Computed properties of Sr4SiIBr3 (P-43m)

Sr4SiIBr3 was derived from Ca4SiBr4 (P-43m; itself a randomly generated crystal) by replacing 25% of the Br by I in an ordered pattern, then replacing Ca by Sr.

Structure relaxed by LDA in the program Quantum ESPRESSO. Also run on that structure: the hybrid PBE0@PBE (GPAW). Relaxed separately: the machine-learned potential PET-OMat-S.

Computing times, on virtual CPUs of a shared server
Method | k-points | One run
LDA (Quantum ESPRESSO) | 5×5×5 | 4 min on 2 CPUs
rSCAN (VASP) | 5×5×5 | not given
PBE0@PBE (GPAW) | 3×3×3 | not given
PET-OMat-S | n/a | under 1 s on 1 CPU
One run is the wall time to compute the 9-atom cell from scratch, at fixed geometry with those k-points, plus any analysis of its bands, orbitals and charges, which differs between methods.

Spin-orbit coupling is left out of the properties listed below, though the crystal holds I. The formation energy's elemental references include the Br2 molecule and the I2 molecule.

Band gap (eV): LDA gives 0.08, PBE0@PBE gives 1.33
Formation energy (eV/atom): LDA gives −1.453, PET-OMat-S gives −1.350
Volume per atom (Å³): LDA gives 39.89, PET-OMat-S gives 44.01
Bulk modulus (GPa): PET-OMat-S gives 21

The LDA gap is so narrow that the bands may be crossed or inverted.

At 0 K, PET-OMat-S finds no imaginary vibration in a supercell of 72 atoms.

The crystal is cubic (P-43m). Its primitive cell in JSON:
{"lattice_angstrom": [[7.1075, 0.0, 0.0], [0.0, 7.1075, 0.0], [0.0, 0.0, 7.1075]], "species": ["Si", "Sr", "Sr", "Sr", "Sr", "I", "Br", "Br", "Br"], "fractional": [[0.5, 0.5, 0.5], [0.2594, 0.7406, 0.2594], [0.7406, 0.2594, 0.2594], [0.7406, 0.7406, 0.7406], [0.2594, 0.2594, 0.7406], [0.0, 0.0, 0.0], [0.0, 0.5, 0.0], [0.5, 0.0, 0.0], [0.0, 0.0, 0.5]]}

Sr has 3 Br at 3.12, 1 I at 3.19 and 1 Si at 2.96 Å.